Relaxed point defects in GePN3 (P21)

Each is one defect in a periodic cell, named by the atoms that it adds and removes. Nearby atoms may have rearranged, and its site needn't be the most stable one. Unless it was free, the lattice is the bulk crystal's, which may come from another functional.

One interstitial N atom (Ge16N49P16, charge +1), loosely relaxed in r2SCAN:
81
Lattice="10.7127 0 0.0242 -5.3262 0 9.3591 -2.6631 -9.5227 4.6795" pbc="T T T"
Ge 0.476 -0.003 0.913
N 2.74 -1.941 2.131
N 8.101 -1.934 2.168
N -0.001 -4.319 2.538
N 5.35 -4.296 2.575
Ge 2.268 -7.158 3.772
Ge 7.613 -7.151 3.769
Ge 2.295 -2.407 3.761
Ge 7.558 -2.394 3.773
P 0.519 -4.743 3.928
P 5.843 -4.724 3.98
N 0.592 -1.592 4.247
N 0.614 -6.357 4.323
N 5.966 -6.35 4.333
N 2.002 -4.155 4.295
N 7.347 -4.148 4.317
N 5.954 -1.582 4.332
N -0.54 -3.972 5.029
N -0.53 -8.73 5.057
N 4.827 -8.725 5.079
N -1.923 -6.531 5.066
N 3.429 -6.536 5.093
N 4.823 -3.972 5.08
N -1.956 -1.761 5.089
N 3.452 -1.762 5.058
P -0.48 -2.359 5.187
P -0.422 -7.098 5.423
P 4.939 -7.092 5.434
P 4.934 -2.338 5.434
Ge 3.171 -9.51 5.611
Ge -2.21 -4.792 5.601
Ge 3.173 -4.777 5.616
Ge 3.142 -0.03 5.633
N 0.065 -6.682 6.832
N 5.436 -6.665 6.837
N 0.208 -2.003 6.817
N 5.419 -1.919 6.843
N 1.353 -1.594 6.881
N 2.651 -9.071 7.23
N -2.681 -9.045 7.212
N -2.622 -4.278 7.226
N 2.652 -4.297 7.231
Ge -0.409 -7.156 8.459
Ge 4.927 -7.136 8.452
Ge 4.932 -2.387 8.467
P -2.177 -9.451 8.61
P 3.154 -9.473 8.638
P -2.189 -4.737 8.641
P 3.162 -4.716 8.639
Ge -0.477 -2.419 8.599
N -0.676 -8.92 8.978
N 4.667 -8.904 8.954
N -2.081 -6.366 8.985
N 3.276 -6.349 8.994
N -0.684 -4.181 9.021
N 4.669 -4.151 8.974
N -2.106 -1.588 8.992
N 3.306 -1.568 9.035
N -3.204 -8.749 9.742
N 2.139 -8.736 9.742
N -3.228 -3.98 9.722
N 2.144 -3.962 9.742
N -4.608 -6.547 9.757
N 0.754 -6.538 9.778
N -4.617 -1.772 9.769
N 0.761 -1.759 9.792
P -3.1 -7.102 10.099
P 2.26 -7.11 10.105
P -3.128 -2.353 10.1
P 2.275 -2.334 10.114
Ge -4.891 -9.489 10.249
Ge -4.878 -4.785 10.26
Ge 0.517 -4.791 10.321
N -2.591 -6.692 11.502
N 2.774 -6.68 11.505
N -5.343 -9.084 11.895
N 0.09 -8.965 11.932
P -4.847 -9.47 13.308
P 0.534 -9.461 13.338
N -3.323 -8.934 13.62
N 2.038 -8.903 13.67

One interstitial N atom (Ge16N49P16, charge +3), loosely relaxed in r2SCAN:
81
Lattice="10.7127 0 0.0242 -5.3262 0 9.3591 -2.6631 -9.5227 4.6795" pbc="T T T"
N 8.114 -1.874 2.063
N 2.749 -1.933 2.267
N -0.042 -4.253 2.565
N 5.355 -4.241 2.561
Ge 7.638 -2.425 3.657
Ge 2.202 -7.097 3.754
Ge 7.602 -7.119 3.778
P 5.871 -4.7 3.945
Ge 2.242 -2.39 3.882
P 0.458 -4.686 3.967
N 5.949 -1.568 4.188
N 0.547 -6.335 4.287
N 5.938 -6.326 4.287
N 1.978 -4.151 4.327
N 7.371 -4.142 4.287
N 0.63 -1.562 4.387
N -1.927 -1.751 4.927
N -0.628 -8.703 5.016
N 4.781 -8.706 5.009
N -1.966 -6.511 5.107
N 3.394 -6.526 5.077
N -0.547 -3.953 5.092
N 4.858 -3.913 5.098
P 4.962 -2.295 5.242
N 3.466 -1.733 5.204
P 4.913 -7.073 5.393
P -0.453 -7.047 5.425
P -0.464 -2.322 5.41
Ge -2.201 -0.008 5.373
Ge 3.139 -9.518 5.49
Ge 3.153 -4.77 5.626
Ge -2.211 -4.744 5.631
Ge -2.279 -9.487 5.675
N 6.699 -0.926 6.608
N 0.09 -6.7 6.824
N 5.433 -6.636 6.786
N -0.12 -1.837 6.835
N 5.717 -1.735 6.889
N 2.622 -9.051 7.111
N -2.724 -4.234 7.25
N 2.691 -4.233 7.226
N -3.069 -0.231 7.155
N -2.753 -9.044 7.297
Ge 4.94 -7.078 8.412
Ge -0.431 -2.429 8.446
P 3.142 -9.426 8.514
Ge -0.423 -7.107 8.46
P -2.217 -4.695 8.65
P 3.165 -4.679 8.628
Ge 4.973 -2.348 8.632
P -2.174 -9.467 8.674
P -2.266 -0.071 8.824
N 4.652 -8.858 8.873
N 3.295 -1.567 8.918
N -0.68 -8.881 8.962
N -2.1 -6.335 8.979
N 3.291 -6.304 8.981
N -0.696 -4.165 8.978
N 4.696 -4.121 8.975
N -2.058 -1.629 9.156
N 2.157 -8.704 9.661
N 2.137 -3.95 9.726
N 0.763 -1.749 9.69
N -3.208 -8.714 9.803
N -4.636 -6.538 9.774
N 0.764 -6.517 9.786
N -3.229 -3.968 9.792
N -4.574 -1.723 9.863
P 2.255 -2.321 10.037
P -3.108 -7.057 10.104
P 2.283 -7.073 10.085
P -3.096 -2.376 10.247
Ge 0.509 -9.445 10.26
Ge -4.882 -4.778 10.316
Ge 0.487 -4.761 10.298
N 2.831 -6.756 11.502
N -2.612 -6.626 11.504
N 0.042 -8.994 11.883
P 0.509 -9.435 13.283
N -3.468 -8.92 13.494
N 2.015 -8.898 13.664

One interstitial N atom (Ge16N49P16, charge -1), loosely relaxed in r2SCAN:
81
Lattice="10.7127 0 0.0242 -5.3262 0 9.3591 -2.6631 -9.5227 4.6795" pbc="T T T"
Ge 5.863 -0.004 0.943
N 2.742 -1.921 2.137
N 8.092 -1.922 2.131
N -0.008 -4.287 2.511
N 5.336 -4.316 2.532
Ge 2.244 -7.164 3.703
Ge 7.597 -7.132 3.786
Ge 7.61 -2.374 3.762
Ge 2.177 -2.341 3.757
P 0.47 -4.688 3.932
P 5.832 -4.723 3.939
N 0.605 -6.313 4.302
N 1.965 -4.108 4.282
N 7.322 -4.137 4.278
N 5.896 -1.593 4.262
N 0.532 -1.541 4.269
N 2.024 -8.858 4.406
N 5.95 -6.334 4.355
N -0.546 -8.691 5.015
N 4.776 -3.968 5.027
N -0.568 -3.917 5.003
N 4.826 -8.727 5.063
N -1.932 -6.491 5.051
N 3.419 -6.517 5.053
N -2.022 -1.768 5.119
N 3.383 -1.755 5.095
P 4.878 -2.354 5.309
P -0.427 -7.062 5.392
P 4.908 -7.094 5.444
P -0.489 -2.26 5.393
Ge -2.18 -9.505 5.565
Ge 3.12 -4.78 5.576
Ge -2.191 -4.727 5.568
Ge -2.989 -0.361 6.006
N 0.07 -6.646 6.799
N 5.527 -2.039 6.771
N 0.087 -1.92 6.792
N 5.366 -6.734 6.875
N 6.262 -0.778 7.002
N 2.655 -9.053 7.216
N -2.663 -9.017 7.173
N -2.672 -4.28 7.201
N 2.72 -4.302 7.222
Ge -0.432 -7.134 8.419
Ge -0.412 -2.344 8.418
Ge 4.972 -7.224 8.531
Ge 4.967 -2.393 8.486
P -2.219 -9.401 8.616
P 3.123 -9.449 8.626
P -2.166 -4.7 8.608
P 3.2 -4.733 8.63
N -0.635 -8.925 8.87
N -0.67 -4.102 8.947
N 3.299 -6.353 9.011
N -2.051 -6.307 8.98
N 4.696 -4.145 8.977
N 3.309 -1.583 8.976
N -2.062 -1.542 8.979
N 4.609 -8.957 9.066
N -3.13 -8.682 9.691
N 2.075 -8.694 9.685
N -4.573 -6.52 9.747
N 0.745 -6.501 9.738
N 2.164 -3.966 9.721
N -3.193 -3.937 9.7
N 0.776 -1.759 9.746
N -4.602 -1.767 9.774
P -3.078 -7.149 10.077
P 2.237 -7.083 10.088
P -3.083 -2.312 10.081
P 2.274 -2.338 10.08
Ge 0.454 -9.489 10.254
Ge -4.819 -4.778 10.259
Ge 0.49 -4.746 10.253
N 2.729 -6.692 11.504
N -2.564 -6.628 11.471
N 0.014 -9.066 11.904
N -4.867 -8.837 11.884
P 0.522 -9.457 13.312
P -4.769 -9.413 13.324
N 1.996 -8.871 13.685

One interstitial N atom (Ge16N49P16, charge -3), loosely relaxed in r2SCAN:
81
Lattice="10.7127 0 0.0242 -5.3262 0 9.3591 -2.6631 -9.5227 4.6795" pbc="T T T"
Ge 0.427 -0.1 0.871
N 2.609 -1.933 2.051
N 8.124 -1.936 2.175
N 0.031 -4.319 2.516
N 5.329 -4.345 2.521
Ge 2.277 -2.363 3.723
Ge 2.272 -7.09 3.841
Ge 7.583 -2.357 3.806
Ge 7.541 -7.152 3.869
P 0.516 -4.688 3.94
P 5.836 -4.694 3.945
P 5.844 -0.003 3.982
N 7.382 -4.156 4.235
N 0.582 -6.326 4.319
N 1.993 -4.1 4.329
N 0.616 -1.559 4.331
N 5.992 -1.592 4.287
N 5.934 -6.326 4.357
N 3.615 -1.516 4.628
N -0.593 -8.727 5.006
N 4.753 -8.68 5.033
N 4.869 -3.989 5.015
N -0.531 -3.944 5.031
N -1.949 -6.512 5.082
N 3.41 -6.415 5.109
N -1.907 -1.769 5.094
P -0.46 -7.103 5.402
P 4.858 -7.034 5.437
P -0.402 -2.318 5.423
Ge -2.186 -4.739 5.545
Ge 3.146 -9.503 5.646
P 4.788 -2.382 5.567
Ge -2.202 -0.014 5.59
Ge 3.177 -0.024 5.566
Ge 3.127 -4.527 5.852
N 3.562 -2.885 6.635
N 5.719 -1.724 6.749
N 0.013 -6.74 6.815
N 0.092 -1.948 6.845
N 5.409 -6.715 6.857
N -2.659 -9.111 7.191
N -2.654 -4.334 7.189
N 2.692 -9.002 7.269
N 2.332 -5.081 7.368
Ge 4.719 -2.459 8.114
Ge 4.943 -7.167 8.492
Ge -0.394 -7.13 8.467
Ge -0.426 -2.36 8.48
P -2.179 -9.46 8.619
P -2.187 -4.712 8.611
P 3.1 -4.851 8.676
N 4.606 -4.181 8.9
N -2.104 -1.566 8.939
N -0.706 -8.856 8.993
N 4.696 -8.924 8.985
N -2.048 -6.329 9.016
N -0.691 -4.131 8.971
N 3.249 -1.535 9.058
N 3.417 -6.382 9.27
N -4.696 -1.822 9.639
N -3.221 -8.711 9.701
N -4.57 -6.507 9.745
N -3.244 -3.968 9.664
N 2.179 -8.725 9.783
N 0.8 -6.526 9.76
N 2.141 -3.947 9.753
N 0.733 -1.759 9.823
P -3.205 -2.329 9.999
P -3.088 -7.086 10.112
P 2.273 -2.317 10.132
P 2.285 -7.135 10.188
Ge -4.918 -4.733 10.199
Ge 0.511 -4.765 10.262
N -2.592 -6.729 11.529
N 2.681 -6.703 11.613
N 0.009 -9.111 11.889
N -5.257 -8.978 11.886
P 0.467 -9.472 13.331
P -4.847 -9.446 13.299
N -3.359 -8.876 13.7
N 1.96 -8.899 13.701

One interstitial N atom (Ge16N49P16, charge +2, atomic moments summing to 0.7 μB), loosely relaxed in r2SCAN:
81
Lattice="10.7127 0 0.0242 -5.3262 0 9.3591 -2.6631 -9.5227 4.6795" pbc="T T T"
N 2.737 -1.932 2.114
N 8.124 -1.938 2.201
N 0.016 -4.299 2.522
N 5.349 -4.268 2.579
Ge 2.313 -2.415 3.743
Ge 2.274 -7.153 3.761
Ge 7.609 -7.132 3.764
Ge 7.553 -2.393 3.795
P 0.528 -4.747 3.905
P 5.836 -4.712 3.984
N 0.61 -6.356 4.301
N 5.953 -6.345 4.311
N 2.001 -4.15 4.299
N 7.341 -4.144 4.331
N 0.629 -1.571 4.309
N 5.957 -1.574 4.344
N -0.549 -3.972 4.995
N 3.442 -1.744 5.045
N -0.54 -8.72 5.051
N 4.823 -8.717 5.07
N -1.932 -6.534 5.07
N 3.424 -6.537 5.098
N 4.814 -3.966 5.086
P -0.487 -2.377 5.139
N -1.936 -1.746 5.108
P -0.422 -7.087 5.413
P 4.942 -7.085 5.424
P 4.922 -2.331 5.437
Ge -2.21 -9.509 5.568
Ge 3.169 -9.467 5.63
Ge -2.219 -4.799 5.606
Ge 3.169 -4.78 5.619
N 0.075 -6.652 6.814
N 5.449 -6.656 6.824
N 5.398 -1.901 6.843
N 0.179 -2.133 6.863
N 1.377 -2.025 6.934
N -2.699 -9.073 7.203
N 2.63 -4.304 7.235
N -2.593 -4.247 7.223
N 2.64 -9.052 7.25
Ge -0.4 -7.133 8.438
Ge 4.942 -7.13 8.439
Ge 4.925 -2.386 8.462
P 3.172 -9.466 8.645
P -2.166 -9.432 8.601
P -2.188 -4.725 8.638
P 3.159 -4.71 8.646
Ge -0.497 -2.402 8.743
N 4.686 -8.901 8.942
N -0.662 -8.899 8.95
N -2.073 -6.351 8.974
N 3.286 -6.343 8.991
N -0.679 -4.169 9.04
N 4.668 -4.151 8.962
N -2.121 -1.579 8.974
N 3.302 -1.576 9.054
N -3.182 -8.735 9.744
N -3.236 -3.97 9.708
N 2.172 -8.722 9.769
N -4.601 -6.545 9.752
N 0.759 -6.54 9.778
N 2.144 -3.955 9.753
N -4.628 -1.758 9.756
N 0.786 -1.721 9.824
P -3.086 -7.086 10.095
P 2.276 -7.087 10.106
P -3.152 -2.348 10.092
Ge -4.873 -9.462 10.247
Ge -4.879 -4.786 10.247
P 2.296 -2.335 10.151
Ge 0.518 -9.51 10.272
Ge 0.527 -4.801 10.342
N -2.575 -6.673 11.497
N 2.771 -6.644 11.506
N -5.346 -9.063 11.888
N -0.044 -9.14 11.909
P 0.509 -9.479 13.327
P -4.853 -9.448 13.3
N -3.325 -8.929 13.621
N 2.014 -8.897 13.623

One interstitial N atom (Ge16N49P16, charge -2, atomic moments summing to 0.7 μB), loosely relaxed in r2SCAN:
81
Lattice="10.7127 0 0.0242 -5.3262 0 9.3591 -2.6631 -9.5227 4.6795" pbc="T T T"
Ge 0.438 -0.067 0.884
N 2.65 -1.917 2.067
N 8.092 -1.929 2.178
N 0.022 -4.31 2.495
N 5.325 -4.343 2.532
Ge 2.247 -2.362 3.722
Ge 2.261 -7.102 3.818
Ge 7.57 -2.363 3.81
Ge 7.551 -7.154 3.858
P 0.494 -4.697 3.918
P 5.833 -4.71 3.95
N 7.366 -4.157 4.248
N 0.573 -6.331 4.3
N 1.977 -4.104 4.301
N 0.599 -1.561 4.318
N 5.953 -1.604 4.315
N 5.934 -6.338 4.35
N 3.53 -1.585 4.796
N -0.584 -8.725 5.014
N 4.759 -8.689 5.047
N 4.862 -3.998 5.038
N -0.542 -3.949 5.014
N -1.952 -6.516 5.085
N 3.408 -6.433 5.088
N -1.924 -1.77 5.094
P -0.457 -7.098 5.4
P 4.862 -7.047 5.434
P -0.417 -2.326 5.413
Ge 3.142 -9.51 5.646
Ge -2.191 -4.745 5.552
P 4.85 -2.387 5.576
Ge -2.195 -0.012 5.596
Ge 3.107 -4.592 5.765
N 3.567 -2.903 6.615
N 0.031 -6.722 6.808
N 0.093 -1.952 6.829
N 5.762 -1.776 6.779
N 5.4 -6.71 6.852
N -2.667 -9.089 7.197
N -2.659 -4.325 7.192
N 2.68 -9.032 7.274
N 2.355 -5.03 7.337
Ge 4.808 -2.384 8.215
Ge 4.942 -7.174 8.485
Ge -0.395 -7.122 8.453
Ge -0.423 -2.364 8.465
P -2.182 -9.456 8.618
P -2.182 -4.709 8.608
P 3.176 -9.521 8.672
P 3.111 -4.833 8.661
N 4.613 -4.151 8.872
N -2.098 -1.567 8.946
N -0.698 -8.859 8.979
N 4.688 -8.933 8.991
N -2.047 -6.328 9.009
N -0.686 -4.13 8.968
N 3.264 -1.538 9.06
N 3.412 -6.375 9.243
N -3.217 -8.711 9.704
N -4.574 -6.504 9.733
N -3.237 -3.962 9.671
N 2.146 -3.951 9.748
N -4.677 -1.806 9.675
N 2.173 -8.728 9.789
N 0.798 -6.521 9.757
N 0.737 -1.758 9.803
P -3.174 -2.327 10.016
P -3.089 -7.082 10.103
P 2.265 -2.322 10.128
P 2.285 -7.122 10.179
Ge -4.915 -4.731 10.182
Ge 0.5 -9.504 10.259
Ge 0.507 -4.761 10.268
N -2.591 -6.719 11.518
N 2.691 -6.697 11.603
N -0.003 -9.107 11.904
N -5.268 -8.983 11.889
P 0.47 -9.467 13.34
P -4.844 -9.448 13.301
N -3.354 -8.879 13.694
N 1.972 -8.905 13.689

One interstitial P atom (Ge16N48P17, charge +5), loosely relaxed in r2SCAN:
81
Lattice="10.7127 0 0.0242 -5.3262 0 9.3591 -2.6631 -9.5227 4.6795" pbc="T T T"
Ge 5.717 -0.061 0.901
N 2.744 -1.887 2.098
N 7.897 -1.789 2.088
N 5.269 -4.258 2.57
N -0.073 -4.187 2.559
Ge 7.606 -2.513 3.631
Ge 2.309 -2.427 3.706
Ge 7.5 -7.089 3.767
Ge 2.157 -7.017 3.89
P 5.768 -4.708 3.974
P 0.44 -4.621 3.954
N 0.487 -6.292 4.221
N 5.84 -6.344 4.328
N 1.993 -4.167 4.271
N 7.313 -4.185 4.282
N 0.644 -1.558 4.272
N 6.2 -1.445 4.67
N -0.659 -8.706 4.787
N -2.006 -1.695 4.943
N 4.637 -8.72 4.964
N 3.512 -1.755 4.986
N -2.019 -6.518 5.064
N 4.816 -3.959 5.134
N -0.565 -3.85 5.107
N 3.339 -6.516 5.203
P -0.517 -7.089 5.325
P -0.466 -2.207 5.306
Ge -2.314 -9.511 5.484
P 4.863 -7.107 5.467
P 4.927 -2.35 5.545
P -2.997 -0.504 5.509
Ge 3.162 -0.012 5.455
Ge -2.242 -4.759 5.619
Ge 3.12 -4.724 5.671
N 0.063 -6.737 6.713
N -0.086 -1.632 6.789
N 5.43 -6.845 6.876
N 5.348 -1.876 6.942
N -2.702 -9.015 7.134
N 2.539 -9.207 7.223
N -2.754 -4.266 7.225
N 2.605 -4.236 7.277
Ge -0.389 -7.114 8.371
Ge -0.528 -2.413 8.418
P -2.101 -9.469 8.48
Ge 4.971 -7.129 8.549
Ge 4.87 -2.428 8.533
P -2.341 -0.047 8.464
P 3.098 -9.425 8.629
P -2.247 -4.701 8.627
P 3.128 -4.721 8.66
N -0.573 -8.923 8.77
N -0.713 -4.157 8.913
N -2.178 -1.613 8.922
N 3.269 -6.365 8.996
N -2.064 -6.328 9.02
N 4.645 -4.193 8.996
N 3.21 -1.594 8.987
N 4.633 -8.916 9.055
N 0.674 -1.76 9.644
N -2.954 -8.799 9.767
N 2.128 -8.696 9.773
N 0.716 -6.511 9.754
N -3.25 -3.976 9.764
N 2.105 -3.972 9.78
N -4.673 -1.763 9.781
N -4.567 -6.549 9.856
P -3.071 -7.155 10.028
P 2.161 -2.343 10.045
P 2.227 -7.046 10.117
P -3.165 -2.333 10.097
Ge -4.905 -4.752 10.314
Ge 0.435 -4.754 10.297
N 2.725 -6.643 11.521
N -5.378 -9.444 11.594
Ge -2.253 -9.225 11.566
N -2.539 -7.263 11.566
N -0.317 -9.278 11.805
P 0.365 -9.515 13.309
N -3.397 -8.959 13.396
N 1.853 -8.896 13.524

One interstitial P atom (Ge16N48P17, charge +4, atomic moments summing to 0.8 μB), loosely relaxed in r2SCAN:
81
Lattice="10.7127 0 0.0242 -5.3262 0 9.3591 -2.6631 -9.5227 4.6795" pbc="T T T"
Ge 5.694 -0.041 0.874
N 2.726 -1.894 2.11
N 7.909 -1.805 2.08
N -0.072 -4.202 2.536
N 5.287 -4.248 2.565
Ge 7.604 -2.502 3.635
Ge 2.278 -2.42 3.72
Ge 7.504 -7.101 3.772
Ge 2.128 -7.034 3.879
P 0.416 -4.644 3.935
P 5.771 -4.713 3.968
N 0.461 -6.3 4.223
N 5.836 -6.348 4.312
N 1.964 -4.166 4.27
N 7.306 -4.18 4.281
N 0.624 -1.564 4.295
N 6.206 -1.449 4.664
N -0.72 -8.705 4.799
N 4.63 -8.722 4.916
N -2.006 -1.702 4.949
N 3.517 -1.758 4.973
N -2.038 -6.516 5.078
N 4.813 -3.965 5.122
N -0.598 -3.886 5.055
N 3.331 -6.511 5.177
P -0.537 -7.096 5.333
P -0.479 -2.255 5.325
P 4.846 -7.117 5.436
Ge 3.214 -0.008 5.441
Ge -2.322 -9.517 5.516
P 4.931 -2.353 5.532
P -2.947 -0.487 5.542
Ge -2.249 -4.757 5.616
Ge 3.11 -4.728 5.652
N 0.052 -6.751 6.72
N 5.415 -6.86 6.848
N -0.067 -1.79 6.784
N 5.354 -1.885 6.931
N 2.595 -9.205 7.221
N -2.709 -9.023 7.159
N -2.739 -4.26 7.228
N 2.606 -4.246 7.262
Ge -0.404 -7.119 8.382
Ge -0.539 -2.426 8.41
P -2.122 -9.466 8.513
Ge 4.977 -7.133 8.529
Ge 4.865 -2.416 8.527
P -2.34 -0.031 8.522
P 3.142 -9.429 8.625
P -2.241 -4.709 8.63
P 3.13 -4.716 8.647
N -0.586 -8.924 8.803
N -0.717 -4.163 8.933
N -2.183 -1.612 8.944
N 3.279 -6.356 8.995
N -2.075 -6.333 9.007
N 4.645 -4.183 8.98
N 3.203 -1.587 8.973
N 4.672 -8.921 9.067
N 0.662 -1.753 9.641
N 2.164 -8.694 9.745
N 0.727 -6.513 9.749
N -2.99 -8.776 9.756
N -4.575 -6.538 9.829
N -3.252 -3.976 9.757
N 2.101 -3.966 9.762
N -4.683 -1.77 9.789
P -3.081 -7.148 10.045
P 2.151 -2.332 10.034
P 2.239 -7.053 10.106
P -3.173 -2.337 10.103
Ge -4.904 -4.754 10.293
Ge 0.439 -4.759 10.294
N 2.726 -6.66 11.519
N -5.348 -9.441 11.632
Ge -2.178 -9.203 11.578
N -2.551 -7.121 11.561
N -0.136 -9.196 11.778
P 0.405 -9.502 13.28
N -3.515 -8.887 13.576
N 1.874 -8.892 13.574

One interstitial Ge atom (Ge17N48P16, charge +4), loosely relaxed in r2SCAN:
81
Lattice="10.7127 0 0.0242 -5.3262 0 9.3591 -2.6631 -9.5227 4.6795" pbc="T T T"
Ge 5.787 -0.004 0.825
Ge 0.489 -0.048 0.988
N 2.684 -1.854 2.121
N 8.087 -1.87 2.128
N -0.061 -4.298 2.538
N 5.324 -4.259 2.588
Ge 2.237 -7.095 3.741
Ge 2.225 -2.416 3.719
Ge 7.675 -2.437 3.732
P 5.902 0 3.825
P 0.47 -4.711 3.939
Ge 7.584 -7.04 3.953
P 5.848 -4.673 3.984
N 0.566 -6.353 4.283
N 5.918 -6.326 4.312
N 1.996 -4.165 4.257
N 7.397 -4.196 4.264
N 0.619 -1.574 4.313
N 6.011 -1.595 4.306
N -0.583 -8.716 5.016
N 4.822 -8.722 5.01
N -1.918 -1.789 5.048
N 3.415 -1.78 5.034
N 3.398 -6.521 5.087
N -0.513 -3.962 5.072
N -1.92 -6.499 5.18
N 4.867 -3.916 5.155
P 4.921 -2.279 5.349
P -0.395 -7.081 5.442
P 4.892 -7.091 5.421
P -0.402 -2.33 5.41
Ge 3.045 -0.051 5.527
Ge -2.161 -0.032 5.497
Ge 3.139 -4.753 5.619
Ge -2.166 -4.712 5.645
N 0.162 -6.716 6.836
N 5.419 -6.678 6.814
N 0.062 -1.868 6.814
N 5.352 -1.643 6.826
N -2.77 -9.059 7.23
N 2.668 -9.066 7.155
N 2.639 -4.305 7.246
N -2.707 -4.226 7.245
Ge -0.407 -2.408 8.417
Ge -0.415 -7.1 8.454
Ge 4.981 -7.126 8.451
Ge 4.912 -2.394 8.482
P -2.197 -9.476 8.618
P -2.189 -4.7 8.632
P 3.156 -4.702 8.647
N -0.691 -8.878 8.908
N 4.696 -8.9 8.935
N 4.692 -4.152 8.935
N -2.075 -6.341 8.965
N -0.664 -4.167 8.955
N -2.059 -1.588 8.992
N 3.272 -1.589 8.972
N 3.317 -6.335 9.083
N -4.584 -1.753 9.691
N 0.747 -1.766 9.735
N 2.239 -8.85 9.767
N -3.197 -8.729 9.764
N -4.602 -6.529 9.776
N 0.789 -6.543 9.839
N -3.196 -3.97 9.757
N 2.157 -3.972 9.784
P -3.083 -7.074 10.095
P 2.271 -7.144 10.055
P -3.089 -2.345 10.083
P 2.245 -2.324 10.101
Ge -4.854 -4.757 10.28
Ge 0.473 -4.735 10.313
N -2.558 -6.653 11.486
N 2.816 -7.315 11.585
Ge 3.154 -9.239 11.707
N -5.618 -9.246 11.85
N 0.114 -9.055 11.851
P -4.893 -9.51 13.332
P 0.481 -9.498 13.277
N -3.396 -8.9 13.509
N 2.124 -8.959 13.552

One interstitial Ge atom (Ge17N48P16, charge +2), loosely relaxed in r2SCAN:
81
Lattice="10.7127 0 0.0242 -5.3262 0 9.3591 -2.6631 -9.5227 4.6795" pbc="T T T"
Ge 0.476 -0.024 0.945
Ge 5.843 -0.02 0.882
N 2.69 -1.89 2.131
N 8.059 -1.885 2.147
N -0.032 -4.278 2.536
N 5.31 -4.279 2.559
Ge 2.234 -2.409 3.744
Ge 2.258 -7.118 3.759
Ge 7.603 -2.408 3.759
Ge 7.546 -7.07 3.852
P 0.474 -4.716 3.934
P 5.814 -4.697 3.96
N 0.579 -6.355 4.269
N 5.904 -6.327 4.33
N 1.986 -4.163 4.273
N 7.339 -4.164 4.281
N 0.608 -1.583 4.302
N 5.956 -1.58 4.348
N -0.568 -8.724 4.972
N 4.805 -8.72 5.027
N -1.921 -1.789 5.031
N -1.936 -6.507 5.089
N 3.396 -6.525 5.111
N -0.532 -3.974 5.054
N 4.8 -3.964 5.079
N 3.402 -1.776 5.065
P -0.427 -7.09 5.389
P 4.897 -7.095 5.44
P -0.414 -2.344 5.396
P 4.893 -2.347 5.39
Ge -2.093 -0.029 5.503
Ge 3.105 -0.016 5.548
Ge 3.129 -4.765 5.621
Ge -2.195 -4.741 5.601
N 0.1 -6.717 6.795
N 5.42 -6.713 6.844
N 0.058 -1.89 6.8
N 5.392 -1.94 6.838
N -2.715 -9.065 7.218
N 2.709 -9.077 7.184
N -2.699 -4.262 7.214
N 2.663 -4.276 7.246
Ge -0.426 -7.12 8.424
Ge -0.403 -2.403 8.417
Ge 4.934 -7.134 8.48
Ge 4.903 -2.435 8.488
P -2.168 -9.481 8.606
P 3.174 -9.488 8.586
P -2.192 -4.702 8.611
P 3.154 -4.716 8.648
N -0.679 -8.893 8.923
N -0.678 -4.153 8.941
N 4.645 -8.887 9.048
N -2.083 -6.337 8.961
N 3.266 -6.345 9.012
N 4.675 -4.18 8.982
N -2.039 -1.59 9.009
N 3.283 -1.589 9.003
N -3.169 -8.718 9.716
N 2.096 -8.724 9.651
N -3.206 -3.966 9.73
N 0.753 -1.779 9.74
N -4.584 -1.748 9.685
N -4.602 -6.538 9.779
N 0.728 -6.507 9.775
N 2.148 -3.974 9.769
P -3.079 -7.078 10.087
P 2.214 -7.087 10.067
P -3.093 -2.34 10.083
P 2.249 -2.337 10.106
Ge -4.853 -4.773 10.285
Ge 0.465 -4.739 10.288
N 2.76 -6.875 11.521
N -2.558 -6.685 11.49
Ge 3.376 -9.322 11.698
N -5.263 -9.175 11.865
N 0.136 -9.063 11.886
P -4.785 -9.503 13.34
P 0.511 -9.481 13.322
N -3.318 -8.895 13.622
N 2.016 -8.881 13.705
